Relaxed structures from a DFT study of Zn in place of Al at the 180° domain wall on (21-30) in wurtzite AlN

They can include metastable forms and reference structures, such as a clean host or a free molecule. Learned potentials proposed many of the starting structures, and made any amorphous part.

The defect with the wall at one place (Al107N108Zn, charge -1), relaxed in r2SCAN+rVV10:
216
Lattice="9.9454 0 0 0 8.2116 0 -0.0002 2.931 27.5021" pbc="T T T"
N 2.644 0.241 0.375
N 7.616 0.241 0.374
Al 4.559 0.253 0.382
Al 9.531 0.253 0.382
N 0.157 1.985 0.714
Al 2.072 1.971 0.719
N 5.129 1.985 0.715
Al 7.044 1.971 0.719
N 2.639 5.527 1.395
Al 4.559 5.53 1.407
N 7.611 5.527 1.395
Al 9.532 5.531 1.406
N 0.169 7.28 1.709
Al 2.056 7.273 1.704
N 5.142 7.28 1.71
Al 7.029 7.273 1.704
N 2.652 2.59 2.388
Al 4.543 2.588 2.387
N 7.625 2.59 2.387
Al 9.516 2.589 2.386
N 0.167 4.342 2.724
Al 2.058 4.347 2.724
N 5.139 4.342 2.726
Al 7.031 4.347 2.724
N 2.647 7.866 3.398
Al 4.544 7.869 3.409
N 7.62 7.866 3.397
Al 9.517 7.869 3.408
N 0.161 1.415 3.737
Al 2.059 1.413 3.747
N 5.134 1.415 3.739
Al 7.032 1.413 3.746
N 2.648 4.931 4.415
Al 4.544 4.931 4.425
N 7.62 4.931 4.414
Al 9.517 4.932 4.422
N 0.161 6.691 4.749
Al 2.06 6.692 4.758
N 5.134 6.691 4.752
Al 7.033 6.691 4.758
N 2.648 1.999 5.431
Al 4.545 1.998 5.44
N 7.62 1.999 5.43
Al 9.519 1.999 5.438
N 0.162 3.758 5.76
Al 2.059 3.759 5.777
N 5.134 3.758 5.767
Al 7.032 3.759 5.775
N 2.648 7.278 6.444
N 7.62 7.277 6.443
Al 4.545 7.277 6.455
Al 9.519 7.278 6.453
N 0.162 0.825 6.779
Al 2.059 0.826 6.796
N 5.135 0.825 6.784
Al 7.033 0.825 6.794
N 2.65 4.345 7.458
Al 4.546 4.343 7.471
N 7.62 4.345 7.456
Al 9.518 4.345 7.461
N 0.163 6.101 7.791
Al 2.06 6.103 7.809
N 5.135 6.103 7.798
Al 7.033 6.103 7.809
N 2.649 1.412 8.478
Al 4.547 1.411 8.49
N 7.624 1.411 8.475
Al 9.524 1.412 8.488
N 0.162 3.176 8.791
Al 2.057 3.173 8.827
N 5.139 3.17 8.81
Al 7.037 3.171 8.825
N 2.652 6.69 9.49
Al 4.548 6.689 9.504
N 7.622 6.687 9.49
Al 9.521 6.683 9.499
N 0.162 8.434 9.816
Al 2.057 8.448 9.846
N 5.14 8.447 9.829
Al 7.038 8.448 9.842
Al 9.526 3.749 10.514
N 2.661 3.765 10.5
Al 4.549 3.758 10.515
N 7.622 3.757 10.503
N 0.164 5.517 10.843
N 5.143 5.518 10.848
Al 2.061 5.515 10.858
Al 7.041 5.513 10.86
N 2.661 9.026 11.527
Al 4.55 9.034 11.535
N 7.621 9.035 11.523
Al 9.527 9.046 11.527
N 0.207 2.55 11.751
Al 2.057 2.583 11.865
N 5.123 2.58 11.851
Al 7.027 2.586 11.871
N 2.66 6.104 12.537
Al 4.548 6.108 12.547
N 7.622 6.102 12.544
Al 9.528 6.105 12.556
N 0.16 7.874 12.877
Al 2.054 7.857 12.883
N 5.143 7.865 12.888
Al 7.041 7.861 12.884
N 2.665 3.17 13.561
Al 4.562 3.168 13.568
N 7.489 3.17 13.557
Zn 9.505 3.169 13.561
Al 2.054 4.928 13.906
N 5.126 4.942 13.904
Al 7.024 4.919 13.902
N 0.207 5.033 13.92
N 2.66 8.436 14.579
N 7.626 8.441 14.582
Al 4.54 8.451 14.589
Al 9.52 8.451 14.593
Al 2.057 1.982 14.885
N 5.108 1.979 14.911
Al 7.041 1.985 14.881
N 0.181 1.916 14.977
N 2.654 5.535 15.588
Al 4.559 5.549 15.573
N 7.609 5.524 15.583
Al 9.533 5.537 15.567
N 0.145 7.265 15.944
Al 2.056 7.26 15.905
N 5.136 7.277 15.925
Al 7.051 7.259 15.908
Al 0.266 2.586 16.679
N 2.191 2.593 16.685
Al 5.223 2.593 16.672
N 7.137 2.578 16.678
Al 2.751 4.321 17.007
N 4.667 4.332 17.016
Al 7.719 4.308 17.001
N 9.63 4.322 17.02
Al 0.254 7.879 17.698
N 2.176 7.875 17.697
Al 5.233 7.874 17.695
N 7.152 7.87 17.699
Al 2.762 9.62 17.994
N 4.649 9.62 18.019
Al 7.736 9.617 17.994
N 9.619 9.624 18.035
Al 0.273 4.933 18.672
N 2.165 4.938 18.692
Al 5.25 4.933 18.673
N 7.14 4.933 18.689
Al 2.758 6.694 19.01
N 4.651 6.687 19.03
Al 7.735 6.689 19.012
N 9.625 6.686 19.035
Al 0.274 10.214 19.706
N 2.171 10.212 19.708
Al 5.247 10.213 19.699
N 7.142 10.211 19.706
Al 2.759 3.759 20.032
N 4.657 3.76 20.042
Al 7.733 3.757 20.032
N 9.63 3.762 20.047
Al 0.274 7.276 20.715
N 2.171 7.277 20.721
Al 5.246 7.276 20.712
N 7.143 7.275 20.72
Al 2.758 9.037 21.048
Al 7.731 9.036 21.047
N 4.657 9.036 21.059
N 9.63 9.035 21.064
Al 0.273 4.345 21.728
N 2.171 4.346 21.735
Al 5.245 4.344 21.726
N 7.143 4.345 21.734
Al 2.759 6.104 22.065
N 4.657 6.103 22.073
Al 7.732 6.104 22.065
N 9.629 6.103 22.076
Al 0.272 9.623 22.748
Al 5.245 9.622 22.746
N 2.171 9.623 22.752
N 7.143 9.623 22.751
Al 2.76 3.172 23.078
N 4.657 3.172 23.087
Al 7.733 3.171 23.077
N 9.63 3.172 23.088
Al 0.273 6.69 23.76
N 2.171 6.688 23.765
Al 5.246 6.69 23.758
N 7.143 6.687 23.765
Al 2.761 8.446 24.095
N 4.657 8.448 24.105
Al 7.733 8.446 24.095
N 9.63 8.448 24.107
Al 0.274 3.756 24.78
N 2.166 3.761 24.776
Al 5.247 3.756 24.779
N 7.138 3.76 24.776
Al 2.762 5.514 25.117
N 4.652 5.512 25.116
Al 7.734 5.514 25.117
N 9.625 5.512 25.116
Al 0.276 9.042 25.8
N 2.163 9.035 25.793
Al 5.248 9.041 25.8
N 7.135 9.035 25.793
Al 2.745 10.784 26.097
N 4.665 10.787 26.107
Al 7.718 10.784 26.096
N 9.638 10.787 26.107
Al 0.26 6.132 26.785
N 2.175 6.118 26.789
Al 5.232 6.131 26.785
N 7.147 6.117 26.788
Al 2.746 7.85 27.122
Al 7.718 7.849 27.121
N 4.66 7.862 27.128
N 9.633 7.862 27.128

The defect with the wall at one place (Al107N108Zn, charge -1), relaxed in r2SCAN+rVV10:
216
Lattice="9.9454 0 0 0 8.2116 0 -0.0002 2.931 27.5021" pbc="T T T"
N 2.643 0.241 0.375
N 7.616 0.241 0.375
Al 4.558 0.253 0.382
Al 9.53 0.253 0.382
N 0.156 1.985 0.714
Al 2.071 1.971 0.718
N 5.128 1.985 0.714
Al 7.043 1.972 0.718
N 2.639 5.527 1.395
Al 4.559 5.53 1.407
N 7.611 5.527 1.395
Al 9.531 5.531 1.406
N 0.169 7.28 1.709
Al 2.056 7.273 1.704
N 5.142 7.28 1.71
Al 7.028 7.273 1.704
N 2.652 2.59 2.387
Al 4.543 2.588 2.386
N 7.625 2.59 2.387
Al 9.516 2.589 2.386
N 0.167 4.342 2.724
Al 2.058 4.347 2.724
N 5.139 4.342 2.726
Al 7.031 4.347 2.724
N 2.648 7.866 3.398
Al 4.544 7.869 3.409
N 7.62 7.866 3.398
Al 9.517 7.869 3.408
N 0.162 1.415 3.737
Al 2.06 1.413 3.746
N 5.135 1.415 3.739
Al 7.032 1.413 3.746
N 2.649 4.931 4.415
Al 4.545 4.931 4.426
N 7.621 4.931 4.414
Al 9.518 4.932 4.422
N 0.162 6.691 4.75
Al 2.061 6.692 4.759
N 5.135 6.691 4.752
Al 7.034 6.692 4.759
N 2.649 1.999 5.431
Al 4.546 1.999 5.44
N 7.622 1.999 5.43
Al 9.52 1.999 5.438
N 0.163 3.758 5.761
Al 2.061 3.759 5.777
N 5.136 3.758 5.768
Al 7.033 3.759 5.776
N 2.65 7.278 6.445
N 7.622 7.278 6.444
Al 4.547 7.277 6.456
Al 9.521 7.278 6.454
N 0.164 0.825 6.78
Al 2.061 0.826 6.796
N 5.136 0.825 6.784
Al 7.035 0.826 6.794
N 2.652 4.345 7.459
Al 4.548 4.344 7.472
N 7.622 4.345 7.457
Al 9.52 4.345 7.463
N 0.165 6.101 7.792
Al 2.062 6.103 7.81
N 5.137 6.103 7.799
Al 7.035 6.103 7.81
N 2.651 1.412 8.478
Al 4.549 1.412 8.489
N 7.626 1.411 8.475
Al 9.526 1.412 8.488
N 0.164 3.176 8.794
Al 2.059 3.174 8.829
N 5.141 3.171 8.811
Al 7.04 3.172 8.827
N 2.654 6.69 9.491
Al 4.551 6.689 9.505
N 7.625 6.687 9.491
Al 9.524 6.683 9.501
N 0.165 8.435 9.816
Al 2.06 8.449 9.845
N 5.143 8.447 9.828
Al 7.041 8.449 9.841
N 2.663 3.765 10.503
Al 4.551 3.759 10.516
N 7.625 3.758 10.506
Al 9.529 3.751 10.517
N 0.167 5.518 10.846
N 5.146 5.518 10.85
Al 2.064 5.515 10.859
Al 7.044 5.514 10.862
N 2.664 9.026 11.525
Al 4.552 9.033 11.532
N 7.625 9.035 11.521
Al 9.53 9.047 11.525
N 0.208 2.55 11.756
N 5.127 2.579 11.85
Al 2.061 2.582 11.87
Al 7.031 2.585 11.876
N 2.663 6.106 12.539
N 7.626 6.105 12.547
Al 4.553 6.108 12.552
Al 9.533 6.106 12.561
N 0.165 7.878 12.877
Al 2.058 7.862 12.883
N 5.148 7.867 12.884
Al 7.046 7.867 12.884
N 2.667 3.165 13.564
Al 4.571 3.169 13.563
N 7.487 3.165 13.564
Zn 9.51 3.165 13.564
Al 2.058 4.926 13.899
N 5.125 4.944 13.909
Al 7.029 4.92 13.897
N 0.207 5.034 13.926
N 2.664 8.438 14.578
Al 4.548 8.442 14.584
N 7.63 8.448 14.581
Al 9.529 8.447 14.591
Al 2.056 1.989 14.924
N 5.129 1.98 14.932
Al 7.026 1.994 14.916
N 0.212 1.914 15.012
N 2.665 5.516 15.611
Al 4.543 5.523 15.605
N 7.628 5.512 15.6
Al 9.521 5.515 15.594
N 0.143 7.259 15.937
Al 2.059 7.261 15.897
N 5.134 7.266 15.918
Al 7.056 7.262 15.899
N 2.658 2.604 16.605
Al 4.561 2.611 16.59
N 7.611 2.591 16.603
Al 9.533 2.598 16.587
N 0.152 4.335 16.945
Al 2.066 4.328 16.92
N 5.137 4.341 16.938
Al 7.051 4.326 16.919
Al 0.253 7.883 17.688
N 2.17 7.869 17.69
Al 5.232 7.875 17.684
N 7.144 7.863 17.693
Al 2.743 9.599 18.021
N 4.66 9.605 18.035
Al 7.715 9.595 18.027
N 9.621 9.607 18.054
Al 0.253 4.941 18.708
N 2.173 4.941 18.713
Al 5.231 4.941 18.706
N 7.15 4.938 18.712
Al 2.757 6.686 19.004
N 4.645 6.69 19.026
Al 7.734 6.684 19.008
N 9.619 6.691 19.032
Al 0.271 10.213 19.698
N 2.163 10.215 19.707
Al 5.243 10.212 19.692
N 7.132 10.214 19.711
Al 2.756 3.761 20.025
N 4.648 3.755 20.043
Al 7.73 3.758 20.028
N 9.621 3.756 20.049
Al 0.271 7.281 20.713
N 2.168 7.279 20.716
Al 5.243 7.28 20.71
N 7.139 7.279 20.717
Al 2.755 9.037 21.049
N 4.653 9.038 21.06
Al 7.729 9.036 21.051
N 9.626 9.038 21.066
Al 0.271 4.344 21.73
N 2.167 4.344 21.734
Al 5.243 4.343 21.727
N 7.139 4.343 21.734
Al 2.755 6.104 22.06
N 4.654 6.103 22.069
Al 7.728 6.104 22.061
N 9.627 6.104 22.072
Al 0.269 9.623 22.748
Al 5.241 9.623 22.745
N 2.168 9.624 22.752
N 7.14 9.624 22.753
Al 2.757 3.173 23.077
N 4.654 3.172 23.087
Al 7.73 3.172 23.078
N 9.626 3.173 23.089
Al 0.27 6.69 23.757
N 2.168 6.688 23.763
Al 5.243 6.69 23.756
N 7.14 6.687 23.763
Al 2.758 8.445 24.094
N 4.655 8.447 24.105
Al 7.731 8.445 24.095
N 9.627 8.448 24.107
Al 0.272 3.756 24.78
N 2.163 3.761 24.776
Al 5.244 3.756 24.779
N 7.136 3.761 24.776
Al 2.759 5.514 25.116
N 4.65 5.513 25.114
Al 7.732 5.514 25.116
N 9.622 5.513 25.115
Al 0.274 9.041 25.8
N 2.161 9.035 25.793
Al 5.247 9.041 25.799
N 7.133 9.035 25.793
Al 2.744 10.784 26.096
N 4.663 10.787 26.107
Al 7.716 10.784 26.097
N 9.636 10.787 26.107
Al 0.259 6.132 26.784
N 2.174 6.118 26.788
Al 5.231 6.131 26.784
N 7.146 6.118 26.788
Al 2.745 7.85 27.122
Al 7.717 7.85 27.121
N 4.659 7.862 27.128
N 9.631 7.862 27.128
